Relaxed structures: PtTeS on GeSe

In the stack, the two sheets are strained by up to about 3% to share a cell.

The stack (Ge24Pt17S17Se24Te17), relaxed in r2SCAN+rVV10:
99
Lattice="9.9249 0 0 -0.9726 20.9489 0 0 0 22.2657" pbc="T T F"
Ge 3.124 0.78 6.94
Ge 8.814 2.533 6.975
Ge 4.594 4.277 7.01
Ge 0.382 6.019 7.005
Ge 6.094 7.77 6.995
Ge 1.877 9.512 6.998
Ge 7.581 11.252 6.992
Ge 3.363 12.993 6.965
Ge 9.074 14.736 6.955
Ge 4.859 16.484 6.989
Ge 0.65 18.234 7.003
Ge 6.371 19.973 6.961
Se 9.663 0.11 7.135
Se 5.448 1.857 7.129
Se 1.219 3.602 7.095
Se 6.921 5.351 7.092
Se 2.711 7.093 7.141
Se 8.429 8.833 7.144
Se 4.211 10.579 7.091
Se -0.015 12.322 7.059
Se 5.687 14.065 7.113
Se 7.195 17.548 7.15
Se 2.981 19.303 7.132
Se 1.475 15.808 7.154
Se 2.623 0.962 9.388
Se 8.297 2.734 9.442
Se 2.871 13.162 9.436
Se 8.552 14.911 9.425
Se 5.881 20.155 9.414
Se 4.078 4.465 9.493
Se -0.116 6.186 9.486
Se 5.595 7.95 9.47
Se 1.381 9.719 9.472
Se 7.101 11.445 9.468
Se 4.332 16.676 9.459
Se 0.146 18.424 9.467
Ge 5.973 1.621 9.602
Ge 1.743 3.377 9.58
Ge 7.449 5.153 9.596
Ge 3.247 6.892 9.642
Ge 8.98 8.624 9.625
Ge 4.754 10.38 9.577
Ge 0.507 12.13 9.564
Ge 6.219 13.854 9.614
Ge 2.013 15.584 9.64
Ge 7.73 17.349 9.63
Ge 3.515 19.115 9.615
Ge -0.702 20.851 9.61
S 2.417 0.567 12.645
S 8.813 1.776 12.629
S 5.259 3.033 12.605
S 1.692 4.276 12.601
S 8.051 5.495 12.599
S 4.474 6.734 12.606
S 0.925 7.972 12.611
S 7.287 9.204 12.591
S 3.718 10.427 12.599
S 0.185 11.656 12.605
S 6.545 12.912 12.601
S 2.971 14.162 12.616
S -0.582 15.382 12.619
S 5.788 16.595 12.611
S 2.223 17.831 12.612
S 8.579 19.071 12.617
S 5 20.296 12.628
Pt 6.672 1.398 13.834
Pt 3.116 2.635 13.818
Pt 9.483 3.855 13.81
Pt 5.926 5.095 13.811
Pt 2.363 6.333 13.825
Pt 8.727 7.569 13.811
Pt 5.159 8.796 13.81
Pt 1.601 10.019 13.83
Pt 7.969 11.251 13.809
Pt 4.413 12.495 13.803
Pt 0.856 13.731 13.82
Pt 7.218 14.965 13.827
Pt 3.654 16.198 13.831
Pt 0.092 17.425 13.823
Pt 6.457 18.652 13.819
Pt 2.892 19.884 13.841
Pt 0.306 0.165 13.86
Te 5.839 10.853 15.249
Te 4.537 1.005 15.275
Te 0.992 2.239 15.279
Te 7.36 3.465 15.264
Te 3.802 4.694 15.259
Te 0.226 5.922 15.255
Te 6.593 7.168 15.257
Te 3.035 8.399 15.286
Te 9.389 9.624 15.28
Te 2.292 12.081 15.259
Te 8.649 13.308 15.263
Te 5.082 14.552 15.263
Te 1.516 15.794 15.269
Te 7.887 17.027 15.269
Te 4.337 18.254 15.283
Te 0.77 19.469 15.303
Te 7.118 20.704 15.288
